Relaxed point defects in SrSiAlN3 (Cc)

Each is one defect in a periodic cell, named by the atoms that it adds and removes. Nearby atoms may have rearranged, and its site needn't be the most stable one. Unless it was free, the lattice is the bulk crystal's, which may come from another functional.

One interstitial N atom (Al12N37Si12Sr12, charge +3), loosely relaxed in r2SCAN:
73
Lattice="9.8647 0 0.0173 4.9324 -8.6437 0.0087 0.0359 0 -10.3156" pbc="T T T"
Sr 4.92 -1.83 -10.306
N 9.735 -2.111 -10.035
N 7.352 -6.496 -9.612
N 2.529 -3.647 -9.63
N 7.347 -0.745 -9.62
N 12.558 -6.405 -9.492
N 7.445 -3.516 -9.474
N 2.654 -0.619 -9.477
N 10.263 -2.684 -8.948
N 9.774 -3.596 -8.088
Al 6.778 -6.593 -7.828
Si 13.078 -6.58 -7.795
Sr 4.945 -3.999 -7.786
Si 7.966 -3.635 -7.829
Al 11.826 -3.639 -7.848
N 4.915 -1.087 -7.764
Si 3.22 -0.825 -7.78
Al 6.736 -0.836 -7.822
Sr 9.902 -6.948 -7.726
N 4.927 -6.779 -7.746
Sr 9.887 -0.715 -7.476
N 12.278 -7.902 -7.029
N 7.458 -5.015 -7.014
N 2.401 -2.107 -6.985
N 7.609 -8.011 -6.899
N 12.486 -5.119 -6.911
N 7.631 -2.227 -6.9
Si 8.141 -7.781 -5.203
Al 11.666 -7.779 -5.242
N 9.835 -7.476 -5.18
Si 3.199 -4.889 -5.224
Al 6.75 -4.873 -5.242
N 4.906 -4.607 -5.223
Al 1.801 -2.001 -5.217
Si 8.134 -2.023 -5.183
Sr 4.915 -1.806 -5.171
Sr 4.959 -7.407 -5.118
Sr 9.891 -4.694 -5.114
N 9.827 -1.713 -5.143
N 7.285 -6.482 -4.456
N 7.243 -0.753 -4.454
N 2.341 -3.614 -4.449
N 12.565 -6.37 -4.333
N 7.658 -3.499 -4.319
N 2.696 -0.601 -4.313
Al 6.727 -6.638 -2.669
Al 11.639 -3.759 -2.652
Sr 9.848 -1.002 -2.659
Al 6.692 -0.894 -2.672
N 4.891 -6.926 -2.58
Sr 9.868 -6.936 -2.643
Si 13.059 -6.628 -2.636
N 9.828 -4.1 -2.553
Sr 4.932 -4.004 -2.613
Si 8.155 -3.761 -2.637
Si 3.185 -0.867 -2.625
N 4.868 -1.227 -2.545
N 12.192 -7.926 -1.896
N 7.272 -5.023 -1.881
N 2.221 -2.115 -1.873
N 7.619 -8.033 -1.739
N 12.533 -5.166 -1.746
N 7.692 -2.261 -1.745
Si 8.129 -7.816 -0.058
Al 11.644 -7.803 -0.114
Si 3.222 -4.98 -0.101
Al 6.68 -4.958 -0.127
Sr 9.844 -4.964 -0.148
N 4.892 -4.733 -0.052
Al 1.893 -2.071 -0.066
N 9.821 -7.561 0.001
Sr 4.956 -7.503 -0.012
Si 7.912 -2.13 -0.05

One interstitial N atom (Al12N37Si12Sr12, charge -1), loosely relaxed in r2SCAN:
73
Lattice="9.8647 0 0.0173 4.9324 -8.6437 0.0087 0.0359 0 -10.3156" pbc="T T T"
N 9.854 -1.702 -10.293
Sr 4.938 -1.849 -10.226
N 2.356 -3.642 -9.65
N 7.27 -6.511 -9.63
N 7.282 -0.756 -9.637
N 12.584 -6.4 -9.492
N 7.718 -3.533 -9.51
N 2.685 -0.61 -9.488
N 4.902 -6.968 -7.769
Si 13.07 -6.679 -7.787
Al 6.73 -6.628 -7.834
Sr 4.944 -4.291 -7.792
Al 11.69 -3.754 -7.822
Si 8.211 -3.742 -7.794
N 5.259 -2.075 -7.812
Al 6.768 -0.989 -7.825
Si 3.091 -0.754 -7.764
Sr 9.915 -6.838 -7.724
N 9.887 -4.111 -7.744
Sr 9.891 -1.048 -7.72
N 4.784 -0.654 -7.574
N 2.313 -2.111 -7.052
N 12.234 -7.966 -7.032
N 7.303 -5.02 -7.043
N 12.56 -5.194 -6.894
N 7.88 -2.253 -6.912
N 7.509 -7.984 -6.845
Al 11.639 -7.8 -5.252
Sr 4.92 -1.86 -5.305
Si 8.148 -7.773 -5.188
Sr 4.972 -7.562 -5.17
Si 3.218 -4.939 -5.217
Al 6.736 -4.893 -5.248
Sr 9.892 -4.704 -5.173
Al 1.797 -2.002 -5.239
Si 8.197 -2.024 -5.204
N 9.826 -7.399 -5.126
N 4.906 -4.661 -5.136
N 9.869 -1.668 -5.055
N 2.342 -3.638 -4.485
N 7.233 -0.777 -4.489
N 7.259 -6.501 -4.439
N 12.575 -6.411 -4.328
N 7.678 -3.514 -4.345
N 2.748 -0.623 -4.341
Al 6.71 -6.642 -2.663
Al 11.645 -3.764 -2.672
Al 6.702 -0.904 -2.687
N 4.892 -6.973 -2.572
Sr 9.873 -6.836 -2.578
Si 13.074 -6.645 -2.636
N 9.836 -4.095 -2.566
Sr 4.94 -3.934 -2.596
Si 8.161 -3.75 -2.644
N 4.898 -1.224 -2.564
Sr 9.875 -1.058 -2.553
Si 3.231 -0.88 -2.645
N 12.171 -7.919 -1.894
N 7.254 -5.021 -1.901
N 2.305 -2.144 -1.905
N 7.64 -8.041 -1.757
N 12.566 -5.164 -1.767
N 7.667 -2.272 -1.771
Si 8.129 -7.791 -0.06
Al 11.621 -7.802 -0.095
Si 3.198 -4.925 -0.09
Al 6.716 -4.89 -0.114
N 4.887 -4.643 -0.064
Al 1.761 -2.024 -0.103
Si 8.138 -2.041 -0.059
Sr 4.924 -7.58 -0.008
N 9.807 -7.459 -0.005
Sr 9.882 -4.718 0.017

One interstitial N atom (Al12N37Si12Sr12, charge -3), loosely relaxed in r2SCAN:
73
Lattice="9.8647 0 0.0173 4.9324 -8.6437 0.0087 0.0359 0 -10.3156" pbc="T T T"
Sr 9.954 -4.593 -10.234
Al 1.774 -1.875 -10.159
N 2.39 -3.67 -9.654
N 7.204 -0.752 -9.657
N 3.06 -0.516 -9.735
N 7.294 -6.498 -9.632
N 12.66 -6.426 -9.496
N 7.665 -3.484 -9.52
N 1.532 -1.646 -8.308
Al 6.608 -0.899 -7.864
Sr 9.782 -6.972 -7.776
Al 6.697 -6.666 -7.832
Si 13.039 -6.591 -7.766
Si 8.123 -3.764 -7.795
Al 11.617 -3.442 -7.798
N 4.85 -1.113 -7.82
Si 3.054 -1.001 -7.825
Sr 9.431 -0.888 -7.794
N 4.868 -6.906 -7.706
N 9.792 -4.124 -7.686
Sr 4.835 -3.934 -7.695
N 12.156 -7.927 -7.074
N 7.2 -5.032 -7.074
N 7.595 -8.06 -6.885
N 12.505 -5.172 -6.871
N 7.528 -2.307 -6.9
N 2.972 -2.446 -6.621
Al 11.646 -7.794 -5.268
Al 6.696 -4.896 -5.277
Si 8.12 -7.814 -5.218
Sr 4.982 -7.618 -5.175
Si 3.189 -4.904 -5.217
Sr 9.921 -4.701 -5.206
Al 1.845 -2.083 -5.224
Si 8.145 -2.063 -5.234
Sr 4.906 -1.789 -5.222
N 9.845 -1.77 -5.212
N 9.819 -7.504 -5.144
N 4.886 -4.621 -5.105
N 7.253 -6.5 -4.5
N 7.3 -0.754 -4.482
N 7.66 -3.533 -4.355
N 12.589 -6.432 -4.337
N 2.278 -3.712 -4.346
N 2.652 -0.61 -4.296
Al 6.719 -6.623 -2.713
Al 6.691 -0.876 -2.705
N 4.907 -6.987 -2.585
Sr 9.918 -6.768 -2.606
Si 13.092 -6.648 -2.645
Sr 4.909 -3.931 -2.602
Si 8.121 -3.751 -2.644
Al 11.632 -3.737 -2.564
N 4.881 -1.185 -2.591
Sr 9.876 -1.12 -2.587
Si 3.194 -0.841 -2.611
N 9.799 -4.052 -2.528
N 12.193 -7.922 -1.908
N 7.201 -5.01 -1.919
N 7.726 -7.926 -1.839
N 7.554 -2.289 -1.801
N 2.292 -2.097 -1.831
N 12.588 -5.179 -1.747
N 9.725 -1.625 -0.161
Si 8.243 -7.692 -0.148
Al 11.641 -7.74 -0.116
N 9.89 -7.188 -0.094
Si 3.221 -4.941 -0.058
Al 6.712 -4.89 -0.098
Si 8.084 -2.002 -0.12
Sr 5.004 -7.581 -0.011
N 4.903 -4.624 -0.017
Sr 4.895 -1.896 -0.026

One interstitial N atom (Al12N37Si12Sr12, charge +2, atomic moments summing to 0.7 μB), loosely relaxed in r2SCAN:
73
Lattice="9.8647 0 0.0173 4.9324 -8.6437 0.0087 0.0359 0 -10.3156" pbc="T T T"
Sr 4.93 -1.829 -10.303
N 9.78 -2.22 -10.144
N 7.342 -6.502 -9.611
N 2.516 -3.644 -9.631
N 7.365 -0.747 -9.629
N 12.56 -6.403 -9.492
N 7.435 -3.499 -9.461
N 2.653 -0.627 -9.484
N 10.202 -2.587 -8.849
N 9.791 -3.741 -8.096
Al 11.764 -3.636 -7.864
Al 6.772 -6.585 -7.825
Si 13.073 -6.57 -7.792
Sr 4.931 -3.989 -7.789
Si 8.017 -3.649 -7.827
N 4.92 -1.091 -7.768
Si 3.221 -0.832 -7.785
Al 6.75 -0.844 -7.834
Sr 9.9 -6.92 -7.739
N 4.921 -6.77 -7.739
Sr 9.895 -0.707 -7.448
N 12.269 -7.897 -7.033
N 7.436 -5.012 -7.01
N 2.419 -2.119 -6.975
N 7.61 -8.01 -6.903
N 12.483 -5.113 -6.909
N 7.649 -2.227 -6.899
Si 8.141 -7.776 -5.206
Al 11.66 -7.773 -5.246
N 9.832 -7.46 -5.18
Si 3.195 -4.885 -5.229
Al 6.742 -4.872 -5.246
N 4.901 -4.604 -5.214
Al 1.805 -1.998 -5.215
Si 8.134 -2.018 -5.186
Sr 4.916 -1.808 -5.18
Sr 4.953 -7.413 -5.103
Sr 9.889 -4.673 -5.141
N 9.83 -1.706 -5.111
N 7.272 -6.485 -4.456
N 2.343 -3.611 -4.45
N 7.236 -0.749 -4.461
N 12.569 -6.37 -4.333
N 7.647 -3.496 -4.325
N 2.708 -0.599 -4.317
Al 6.723 -6.637 -2.664
Al 11.636 -3.76 -2.66
Al 6.693 -0.894 -2.674
N 4.888 -6.935 -2.576
Sr 9.865 -6.912 -2.632
Si 13.057 -6.627 -2.632
N 9.828 -4.111 -2.588
Sr 4.931 -3.997 -2.605
Si 8.157 -3.762 -2.646
Sr 9.855 -1.02 -2.627
Si 3.191 -0.868 -2.626
N 4.872 -1.227 -2.549
N 12.183 -7.922 -1.898
N 7.269 -5.021 -1.883
N 2.235 -2.118 -1.882
N 7.686 -2.265 -1.755
N 7.622 -8.032 -1.741
N 12.537 -5.162 -1.747
Si 8.13 -7.819 -0.055
Al 11.646 -7.809 -0.108
Si 3.221 -4.968 -0.093
Al 6.688 -4.948 -0.117
Sr 9.877 -4.913 -0.131
N 4.894 -4.736 -0.052
Al 1.846 -2.085 -0.067
Si 7.969 -2.133 -0.053
N 9.821 -7.564 0.005
Sr 4.949 -7.502 0.001

One interstitial N atom (Al12N37Si12Sr12, charge -2, atomic moments summing to 0.7 μB), loosely relaxed in r2SCAN:
73
Lattice="9.8647 0 0.0173 4.9324 -8.6437 0.0087 0.0359 0 -10.3156" pbc="T T T"
Sr 9.928 -4.632 -10.262
Al 1.799 -1.935 -10.173
N 2.372 -3.696 -9.655
N 2.981 -0.511 -9.697
N 7.299 -6.484 -9.636
N 7.223 -0.75 -9.649
N 12.66 -6.427 -9.505
N 7.67 -3.484 -9.516
N 1.584 -1.72 -8.201
Si 3.09 -0.931 -7.863
Al 6.616 -0.894 -7.864
Sr 9.814 -6.922 -7.77
Al 6.701 -6.647 -7.837
Si 13.047 -6.598 -7.78
Si 8.126 -3.762 -7.797
Al 11.612 -3.583 -7.805
N 4.852 -1.122 -7.824
Sr 9.443 -0.865 -7.767
N 4.874 -6.902 -7.713
N 9.79 -4.151 -7.69
Sr 4.851 -3.94 -7.719
N 12.168 -7.926 -7.075
N 7.195 -5.02 -7.075
N 7.607 -8.047 -6.904
N 12.503 -5.171 -6.887
N 7.547 -2.297 -6.907
N 2.881 -2.417 -6.671
Al 11.64 -7.795 -5.272
Al 6.686 -4.886 -5.28
Si 8.119 -7.805 -5.224
Sr 4.975 -7.603 -5.163
N 9.815 -7.497 -5.156
Si 3.179 -4.913 -5.218
Sr 9.892 -4.703 -5.176
Al 1.802 -2.064 -5.217
Si 8.129 -2.056 -5.228
Sr 4.885 -1.786 -5.223
N 9.826 -1.745 -5.196
N 4.87 -4.602 -5.13
N 7.248 -6.493 -4.506
N 7.261 -0.761 -4.491
N 2.281 -3.693 -4.373
N 12.584 -6.43 -4.342
N 7.649 -3.527 -4.348
N 2.653 -0.609 -4.304
Al 6.724 -6.618 -2.713
Al 6.698 -0.881 -2.704
N 4.91 -6.974 -2.593
Sr 9.924 -6.794 -2.611
Si 13.092 -6.647 -2.648
Sr 4.911 -3.937 -2.608
Si 8.13 -3.743 -2.641
Al 11.64 -3.74 -2.578
N 4.884 -1.186 -2.592
Sr 9.888 -1.112 -2.56
Si 3.197 -0.844 -2.616
N 9.809 -4.05 -2.533
N 12.201 -7.926 -1.909
N 7.212 -5.003 -1.916
N 7.712 -7.938 -1.828
N 12.589 -5.179 -1.757
N 7.601 -2.27 -1.786
N 2.305 -2.107 -1.827
Si 8.225 -7.693 -0.14
Al 11.65 -7.75 -0.116
N 9.883 -7.246 -0.082
Si 3.221 -4.946 -0.073
Al 6.711 -4.877 -0.103
Si 8.107 -2.003 -0.093
N 9.764 -1.626 -0.069
Sr 5.005 -7.56 -0.026
N 4.899 -4.606 -0.02
Sr 4.905 -1.86 -0.036

One interstitial Sr atom (Al12N36Si12Sr13, charge +2), loosely relaxed in r2SCAN:
73
Lattice="9.8647 0 0.0173 4.9324 -8.6437 0.0087 0.0359 0 -10.3156" pbc="T T T"
Si 8.151 -7.897 -10.259
Sr 4.948 -7.518 -10.295
N 4.91 -4.59 -10.274
Sr 5.006 -1.803 -10.252
N 9.855 -7.696 -10.189
N 9.897 -1.705 -10.243
Sr 10.119 -4.173 -9.915
N 7.364 -6.462 -9.653
N 7.333 -0.721 -9.583
N 2.476 -3.52 -9.5
N 12.547 -6.333 -9.448
N 7.706 -3.478 -9.446
N 2.685 -0.619 -9.399
N 4.946 -6.855 -7.762
Sr 9.935 -6.791 -7.769
Al 6.765 -6.578 -7.831
Si 13.124 -6.578 -7.777
Al 6.755 -0.855 -7.811
Sr 4.964 -3.951 -7.701
Si 8.172 -3.677 -7.703
N 4.937 -1.173 -7.705
Sr 9.936 -0.992 -7.668
Si 3.262 -0.842 -7.727
N 9.887 -3.935 -7.577
Al 11.75 -3.682 -7.645
N 12.298 -7.899 -7.067
N 7.299 -4.981 -7.005
N 7.626 -7.996 -6.922
N 7.672 -2.209 -6.87
N 2.405 -2.092 -6.925
N 12.599 -5.142 -6.844
Al 11.716 -7.768 -5.354
N 9.861 -7.495 -5.362
Si 8.154 -7.768 -5.268
Sr 4.952 -7.509 -5.161
Si 3.202 -4.903 -5.162
Al 6.722 -4.86 -5.212
Al 1.79 -1.973 -5.175
Si 8.159 -1.955 -5.184
Sr 4.96 -1.859 -5.176
Sr 9.847 -4.684 -5.099
N 4.895 -4.619 -5.096
N 9.838 -1.625 -5.073
N 7.345 -6.471 -4.439
N 2.31 -3.619 -4.417
N 7.231 -0.691 -4.435
N 12.519 -6.386 -4.28
N 7.609 -3.423 -4.322
N 2.762 -0.573 -4.307
Sr 10.146 -7.431 -3.088
Al 6.66 -6.615 -2.696
N 4.873 -6.93 -2.566
Si 13.058 -6.614 -2.582
Sr 4.836 -3.921 -2.556
Al 11.604 -3.74 -2.622
Si 8.066 -3.633 -2.648
N 4.919 -1.203 -2.565
Si 3.22 -0.862 -2.616
Al 6.777 -0.944 -2.624
N 9.761 -3.959 -2.533
Sr 9.884 -1.018 -2.533
N 7.097 -4.912 -1.926
N 2.325 -2.117 -1.858
N 12.22 -7.93 -1.829
N 7.696 -7.982 -1.721
N 12.513 -5.129 -1.68
N 7.664 -2.232 -1.686
Sr 9.133 -5.866 -1.268
Al 6.661 -4.823 -0.051
Al 1.84 -1.937 -0.061
Al 11.647 -7.784 -0.044
Si 3.199 -4.873 -0.004
Si 8.157 -1.984 -0.002

One interstitial Sr atom (Al12N36Si12Sr13, charge +1, atomic moments summing to 0.5 μB), loosely relaxed in r2SCAN:
73
Lattice="9.8647 0 0.0173 4.9324 -8.6437 0.0087 0.0359 0 -10.3156" pbc="T T T"
Si 8.129 -7.932 -10.261
Sr 4.931 -7.512 -10.306
N 4.921 -4.613 -10.262
Sr 5.006 -1.812 -10.25
N 9.895 -1.631 -10.259
N 9.839 -7.807 -10.183
Sr 10.182 -4.069 -10.011
N 7.302 -6.517 -9.656
N 7.328 -0.726 -9.575
N 2.529 -3.498 -9.487
N 7.716 -3.477 -9.468
N 12.528 -6.329 -9.444
N 2.679 -0.639 -9.371
Sr 9.902 -6.749 -7.817
Al 6.747 -6.598 -7.834
Si 13.106 -6.582 -7.77
Al 6.75 -0.858 -7.804
N 4.926 -6.866 -7.747
Sr 4.96 -3.948 -7.703
Si 8.19 -3.688 -7.734
Al 11.749 -3.687 -7.653
N 4.939 -1.199 -7.686
Sr 9.947 -0.996 -7.674
Si 3.267 -0.854 -7.715
N 9.899 -3.926 -7.605
N 12.269 -7.895 -7.063
N 7.302 -4.989 -7.032
N 7.626 -8.008 -6.924
N 7.683 -2.22 -6.882
N 2.407 -2.103 -6.916
N 12.597 -5.142 -6.84
Si 8.143 -7.766 -5.266
Al 11.688 -7.765 -5.343
N 9.845 -7.469 -5.347
Si 3.205 -4.899 -5.162
Al 6.718 -4.868 -5.233
Al 1.791 -1.977 -5.173
Si 8.164 -1.971 -5.192
Sr 4.955 -1.855 -5.159
Sr 4.933 -7.519 -5.15
Sr 9.851 -4.693 -5.08
N 4.894 -4.598 -5.106
N 9.842 -1.63 -5.079
N 7.267 -6.496 -4.486
N 7.238 -0.701 -4.453
N 2.313 -3.618 -4.416
N 12.522 -6.382 -4.276
N 7.626 -3.444 -4.328
N 2.761 -0.58 -4.307
Sr 10.126 -7.358 -3.039
Al 6.699 -6.604 -2.7
N 4.888 -6.909 -2.57
Si 13.07 -6.607 -2.576
Al 11.616 -3.737 -2.621
Si 8.087 -3.648 -2.641
N 4.922 -1.199 -2.571
Si 3.229 -0.858 -2.616
Al 6.771 -0.918 -2.638
Sr 4.86 -3.925 -2.548
N 9.783 -3.928 -2.52
Sr 9.894 -1.016 -2.535
N 7.099 -4.906 -1.916
N 2.339 -2.12 -1.857
N 12.24 -7.924 -1.816
N 7.674 -8.003 -1.712
N 12.533 -5.117 -1.675
N 7.667 -2.22 -1.704
Sr 9.131 -5.869 -1.138
Al 1.851 -1.914 -0.067
Al 11.631 -7.797 -0.039
Si 3.21 -4.872 0.005
Al 6.672 -4.841 -0.044
Si 8.157 -1.97 -0.017

One interstitial Al atom (Al13N36Si12Sr12, charge +3), loosely relaxed in r2SCAN:
73
Lattice="9.8647 0 0.0173 4.9324 -8.6437 0.0087 0.0359 0 -10.3156" pbc="T T T"
N 4.833 -4.468 -10.227
N 9.871 -1.674 -10.221
N 7.328 -6.489 -9.67
N 11.825 -3.677 -9.655
N 7.271 -0.778 -9.628
N 12.554 -6.383 -9.486
N 7.983 -3.551 -9.536
N 2.713 -0.645 -9.499
Al 9.977 -3.243 -9.327
Al 6.759 -6.617 -7.862
N 4.937 -6.863 -7.779
Sr 9.927 -6.876 -7.759
Si 13.113 -6.61 -7.802
Si 3.243 -0.857 -7.802
Al 6.736 -0.87 -7.829
Sr 4.972 -3.956 -7.651
N 9.87 -3.935 -7.665
Al 11.745 -3.762 -7.673
Si 8.133 -3.712 -7.697
N 4.922 -1.164 -7.75
Sr 9.901 -0.8 -7.556
N 12.274 -7.918 -7.065
N 7.293 -5.016 -7.041
N 2.369 -2.13 -7.045
N 7.632 -8.024 -6.949
N 12.607 -5.166 -6.888
N 7.651 -2.246 -6.911
Si 8.152 -7.79 -5.261
Al 11.69 -7.783 -5.293
N 9.851 -7.5 -5.252
Si 3.215 -4.916 -5.188
Al 6.73 -4.887 -5.221
Al 1.794 -2.009 -5.249
Si 8.157 -2.011 -5.201
Sr 4.964 -1.801 -5.174
Sr 4.969 -7.456 -5.121
Sr 9.866 -4.729 -5.098
N 4.905 -4.626 -5.128
N 9.839 -1.678 -5.14
N 7.323 -6.493 -4.459
N 2.315 -3.634 -4.484
N 7.267 -0.733 -4.476
N 2.725 -0.609 -4.368
N 12.552 -6.389 -4.311
N 7.642 -3.485 -4.34
Sr 9.929 -7.097 -2.809
Al 6.731 -6.612 -2.667
Al 11.62 -3.77 -2.678
Si 8.138 -3.728 -2.659
Sr 9.883 -0.999 -2.656
Si 3.215 -0.867 -2.686
Al 6.743 -0.894 -2.695
N 4.903 -6.893 -2.564
Si 13.075 -6.616 -2.617
N 9.809 -4.094 -2.598
Sr 4.892 -3.944 -2.583
N 4.907 -1.161 -2.611
N 12.226 -7.928 -1.874
N 7.231 -4.977 -1.865
N 2.319 -2.143 -1.943
N 7.619 -8.045 -1.768
N 7.691 -2.24 -1.774
N 12.534 -5.148 -1.732
Sr 9.655 -5.338 -0.495
Al 1.833 -1.93 -0.2
Si 8.108 -7.856 -0.075
Al 11.649 -7.815 -0.103
Si 3.097 -4.898 -0.055
Al 6.654 -4.868 -0.089
Si 8.105 -1.973 -0.117
N 9.812 -7.67 -0.019
Sr 4.914 -7.528 -0.028
Sr 4.942 -1.727 -0.023

One interstitial Al atom (Al13N36Si12Sr12, charge +2, atomic moments summing to 0.5 μB), loosely relaxed in r2SCAN:
73
Lattice="9.8647 0 0.0173 4.9324 -8.6437 0.0087 0.0359 0 -10.3156" pbc="T T T"
N 9.85 -7.727 -10.281
N 4.838 -4.518 -10.251
N 9.889 -1.803 -10.193
N 7.305 -6.502 -9.687
N 2.188 -3.61 -9.572
N 7.326 -0.761 -9.619
N 12.572 -6.389 -9.472
N 7.825 -3.549 -9.509
Al 10.066 -3.516 -9.451
N 2.695 -0.643 -9.468
Al 6.766 -6.606 -7.863
N 4.945 -6.87 -7.762
Sr 9.944 -6.769 -7.817
Si 13.122 -6.604 -7.793
Al 6.746 -0.85 -7.832
Si 3.266 -0.84 -7.782
Sr 4.973 -3.955 -7.684
N 9.886 -3.84 -7.652
Si 8.141 -3.681 -7.725
N 4.938 -1.177 -7.749
Al 11.772 -3.708 -7.65
Sr 9.929 -0.908 -7.619
N 12.269 -7.901 -7.063
N 7.653 -8.002 -6.953
N 7.32 -5.002 -7.039
N 2.411 -2.099 -6.981
N 12.598 -5.157 -6.875
N 7.651 -2.224 -6.907
Si 8.159 -7.769 -5.27
Al 11.685 -7.765 -5.309
N 9.853 -7.467 -5.278
Si 3.209 -4.908 -5.183
Al 6.72 -4.879 -5.235
Al 1.796 -1.987 -5.218
Si 8.151 -1.98 -5.209
Sr 4.964 -1.816 -5.185
Sr 4.96 -7.487 -5.136
Sr 9.85 -4.698 -5.117
N 4.898 -4.617 -5.133
N 9.836 -1.648 -5.126
N 7.313 -6.485 -4.466
N 2.317 -3.623 -4.461
N 7.255 -0.709 -4.47
N 7.6 -3.449 -4.358
N 2.739 -0.588 -4.35
N 12.552 -6.384 -4.302
Sr 9.989 -7.178 -2.859
Al 6.72 -6.605 -2.675
N 9.776 -4.015 -2.667
Al 11.597 -3.767 -2.658
Si 8.096 -3.684 -2.687
Si 3.216 -0.862 -2.667
Al 6.753 -0.9 -2.68
N 4.898 -6.909 -2.561
Si 13.072 -6.616 -2.606
Sr 4.853 -3.939 -2.578
N 4.911 -1.166 -2.605
Sr 9.882 -1.028 -2.613
N 12.225 -7.929 -1.862
N 7.165 -4.936 -1.905
N 2.322 -2.138 -1.919
N 7.642 -8.027 -1.757
N 7.685 -2.23 -1.751
N 12.518 -5.145 -1.722
Sr 9.415 -5.461 -0.749
Al 11.648 -7.806 -0.084
Al 6.619 -4.86 -0.09
Al 1.851 -1.961 -0.15
Si 8.123 -2.019 -0.072
Si 8.107 -7.884 -0.044
Sr 4.905 -7.541 -0.01
Si 3.103 -4.9 -0.034
Sr 4.965 -1.754 0.002

One interstitial Si atom (Al12N36Si13Sr12, charge +4), loosely relaxed in r2SCAN:
73
Lattice="9.8647 0 0.0173 4.9324 -8.6437 0.0087 0.0359 0 -10.3156" pbc="T T T"
N 4.873 -4.528 -10.286
Si 8.208 -2.065 -10.254
N 9.99 -1.915 -9.905
N 2.195 -3.554 -9.826
N 7.34 -6.489 -9.652
N 7.382 -0.733 -9.554
N 2.78 -0.625 -9.632
N 12.566 -6.318 -9.496
N 7.684 -3.523 -9.429
Si 10.904 -2.899 -8.753
Al 6.771 -6.602 -7.855
Si 3.182 -0.842 -7.919
N 4.932 -6.804 -7.771
Sr 9.915 -6.841 -7.788
Si 13.097 -6.591 -7.827
Al 6.67 -0.888 -7.802
Sr 4.935 -3.992 -7.748
N 9.938 -3.935 -7.728
Si 8.124 -3.689 -7.742
N 4.834 -1.25 -7.728
Sr 9.61 -0.643 -7.558
N 2 -2.112 -7.389
N 12.238 -7.907 -7.068
N 7.612 -8.058 -6.974
N 7.374 -5.022 -6.983
N 7.626 -2.25 -6.86
N 12.651 -5.224 -6.848
Al 11.575 -3.835 -6.71
Si 8.171 -7.776 -5.29
Al 11.675 -7.754 -5.267
N 9.849 -7.467 -5.237
Si 3.247 -4.975 -5.177
Al 6.687 -4.839 -5.215
Si 8.114 -1.982 -5.16
Al 1.673 -1.824 -5.236
Sr 4.989 -7.432 -5.117
N 4.876 -4.545 -5.081
Sr 5.032 -1.784 -5.136
N 9.775 -1.556 -5.12
Sr 9.561 -4.922 -4.991
N 11.955 -3.648 -4.812
N 7.314 -6.472 -4.491
N 7.249 -0.698 -4.421
N 2.781 -0.602 -4.438
N 12.568 -6.378 -4.284
N 7.591 -3.44 -4.267
Al 11.574 -3.779 -2.785
Al 6.771 -6.587 -2.673
Si 3.243 -0.83 -2.731
Sr 9.988 -6.989 -2.626
N 4.941 -6.874 -2.58
Si 13.115 -6.596 -2.606
N 9.805 -4.144 -2.602
Si 8.151 -3.708 -2.59
N 4.916 -1.177 -2.562
Al 6.76 -0.879 -2.622
Sr 9.797 -0.905 -2.639
Sr 4.979 -3.949 -2.53
N 2.223 -2.104 -2.162
N 7.664 -8.023 -1.81
N 12.293 -7.913 -1.837
N 12.574 -5.097 -1.807
N 7.25 -4.969 -1.841
N 7.788 -2.217 -1.658
Al 1.904 -1.899 -0.398
Sr 9.747 -4.947 -0.191
Si 8.175 -7.782 -0.116
Al 11.696 -7.776 -0.068
Si 3.154 -4.864 -0.1
Al 6.671 -4.867 -0.067
Sr 4.961 -7.469 -0.029
N 9.866 -7.528 -0.022
Sr 5.036 -1.766 0.001

One interstitial Si atom (Al12N36Si13Sr12, charge +3, atomic moments summing to 0.5 μB), loosely relaxed in r2SCAN:
73
Lattice="9.8647 0 0.0173 4.9324 -8.6437 0.0087 0.0359 0 -10.3156" pbc="T T T"
N 4.873 -4.527 -10.303
Si 8.208 -2.04 -10.262
N 2.219 -3.522 -9.863
N 9.999 -1.857 -9.942
N 7.328 -6.483 -9.658
N 2.784 -0.618 -9.618
N 12.566 -6.301 -9.495
N 7.623 -3.487 -9.46
N 7.383 -0.711 -9.549
Si 10.925 -2.886 -8.784
N 9.881 -3.947 -7.97
Al 6.765 -6.607 -7.858
Si 3.164 -0.874 -7.904
N 4.931 -6.824 -7.782
Si 13.098 -6.565 -7.818
Si 8.119 -3.691 -7.787
Al 6.662 -0.876 -7.799
Sr 9.889 -6.786 -7.725
Sr 4.921 -3.982 -7.743
N 4.825 -1.266 -7.721
Sr 9.611 -0.651 -7.56
N 1.965 -2.167 -7.376
N 12.224 -7.886 -7.069
N 7.604 -8.074 -6.973
N 7.385 -5.027 -7.008
N 12.714 -5.168 -6.871
N 7.632 -2.254 -6.873
Al 11.352 -3.997 -6.683
Si 8.16 -7.807 -5.283
Al 11.677 -7.756 -5.263
Al 1.687 -1.893 -5.264
N 9.842 -7.541 -5.202
Si 3.266 -4.945 -5.187
Al 6.718 -4.849 -5.235
Si 8.134 -2.002 -5.17
Sr 4.986 -7.43 -5.124
N 4.914 -4.568 -5.089
Sr 5.027 -1.793 -5.132
N 9.789 -1.559 -5.127
Sr 9.589 -5.017 -4.788
N 2.195 -3.633 -4.719
N 7.302 -6.497 -4.5
N 7.266 -0.709 -4.433
N 2.759 -0.625 -4.44
N 12.58 -6.377 -4.297
N 7.611 -3.449 -4.266
Al 11.607 -3.753 -2.769
Al 6.769 -6.585 -2.68
Sr 9.819 -0.938 -2.659
Si 3.248 -0.824 -2.74
Sr 9.992 -7.014 -2.573
N 4.941 -6.882 -2.58
Si 13.115 -6.592 -2.614
Sr 4.975 -3.946 -2.558
Si 8.156 -3.68 -2.572
N 4.925 -1.156 -2.566
Al 6.768 -0.868 -2.635
N 9.824 -4.039 -2.51
N 2.254 -2.084 -2.146
N 7.256 -4.963 -1.856
N 7.675 -8.013 -1.809
N 12.285 -7.902 -1.834
N 12.579 -5.099 -1.808
N 7.766 -2.191 -1.661
Al 1.905 -1.867 -0.405
Sr 9.751 -4.933 -0.163
Si 8.173 -7.776 -0.103
Al 11.693 -7.76 -0.053
Si 3.155 -4.853 -0.108
Al 6.664 -4.862 -0.082
Sr 4.945 -7.47 -0.032
N 9.863 -7.52 -0.004
Sr 5.038 -1.774 -0.002
